Relaxed point defects in CaAgBi2 (P4/nmm)

Each is one defect in a periodic cell, named by the atoms that it adds and removes. Nearby atoms may have rearranged, and its site needn't be the most stable one. Unless it was free, the lattice is the bulk crystal's, which may come from another functional.

One Ag vacancy (Ag11Bi24Ca12), relaxed in r2SCAN+rVV10:
47
Lattice="-4.603 9.206 0 0 -4.603 -10.0802 -13.8091 -9.206 -20.1604" pbc="T T T"
Bi -14.973 -10.384 -28.363
Ca -12.614 -12.677 -27.869
Bi -12.638 -10.415 -25.217
Bi -14.94 -7.987 -25.227
Bi -14.968 -3.4 -25.198
Ca -14.944 -5.795 -22.607
Ca -14.978 -1.121 -22.542
Bi -12.658 -3.457 -22.061
Bi -12.582 -8.054 -21.808
Ag -12.73 -5.682 -20.158
Ag -14.934 -3.529 -20.174
Ag -10.377 -3.392 -20.172
Ag -17.351 -1.226 -20.165
Ag -12.584 -1.222 -20.18
Bi -10.355 -5.809 -18.513
Bi -14.952 -1.101 -18.543
Bi -10.346 -1.129 -18.312
Ca -8.097 -8.059 -17.776
Ca -12.655 -3.456 -17.732
Ca -8.098 -3.469 -17.715
Bi -8.085 -5.796 -15.142
Bi -10.368 -3.402 -15.136
Bi -5.776 -3.392 -15.133
Bi -12.652 -1.192 -15.12
Bi -10.368 1.223 -15.119
Bi -8.079 -1.201 -15.047
Ca -5.777 -5.698 -12.528
Ca -10.36 -1.18 -12.453
Ca -5.762 -1.171 -12.522
Bi -3.452 -3.461 -11.92
Bi -8.052 1.185 -11.928
Bi -8.133 -3.442 -11.745
Ag -1.183 -3.474 -10.066
Ag -5.73 -3.419 -10.07
Ag -3.447 -1.181 -10.065
Ag -7.971 -1.085 -10.075
Ag -5.762 1.161 -10.076
Ag -8.047 3.457 -10.075
Bi -5.728 -1.13 -8.199
Bi -5.777 3.429 -8.196
Ca -3.411 1.161 -7.653
Ca -3.453 -3.474 -7.612
Bi -3.441 3.396 -5.064
Bi -3.445 -1.198 -5.026
Bi -5.744 5.809 -5.031
Ca -1.114 -1.108 -2.454
Bi -3.458 5.704 -1.835
